Relaxed structures from a DFT study of a free-standing (011) film of 8 cation layers cut from polar orthorhombic (Pca21) HfO2; polar axis c, with 1 × (3 O replaced by 2 N) on each face per 37 Å² cell

They can include metastable forms, forms that only their symmetry keeps from distorting, and reference structures, such as a clean host or a free molecule. Many lattices were held, and may come from another functional. Learned potentials proposed many of the starting structures, and made any amorphous part.

A film (16 Hf, 4 N and 26 O atoms), relaxed in r2SCAN+rVV10:
46
Lattice="5.2247 0 0 0 7.1084 0 0 0 27.3" pbc="T T F"
O 1.516 1.584 6.997
O 4.231 1.652 6.989
N 1.03 5.112 7.178
Hf 0.241 7.012 7.397
Hf 0.325 3.215 7.474
Hf 2.896 1.514 8.541
N 3.874 6.696 8.642
O 4.024 3.461 8.853
O 1.316 0.055 9.081
O 1.468 3.085 9.126
Hf 2.316 5.206 9.066
O 0.673 5.112 10.38
O 3.516 1.52 10.62
Hf 4.852 6.811 10.645
Hf 5.142 3.223 10.767
O 3.246 5.348 10.826
O 0.735 1.429 11.267
Hf 2.493 1.804 12.447
O 4.032 3.439 12.433
O 1.41 3.578 12.358
O 4.501 6.39 12.648
Hf 2.7 5.159 12.846
O 1.927 6.99 12.905
O 3.944 1.573 14.034
Hf 0.279 0.043 14.247
O 1.371 1.886 14.313
Hf 5.176 3.424 14.287
O 1.012 5.143 14.506
O 3.477 4.525 14.607
O 4.115 6.836 15.761
Hf 2.912 1.684 15.926
O 1.491 0.041 16.07
O 4.681 2.787 16.207
Hf 2.585 5.287 16.371
O 1.971 3.294 16.684
Hf 5.203 6.911 17.554
O 3.426 1.028 17.819
N 3.983 5.179 17.881
N 1.301 5.395 18.089
Hf 0.194 3.522 18.152
O 0.779 1.38 18.533
Hf 2.555 1.604 19.497
Hf 2.729 5.019 19.495
O 3.934 3.162 19.576
O 1.47 3.418 19.843
O 2.815 6.89 20.311
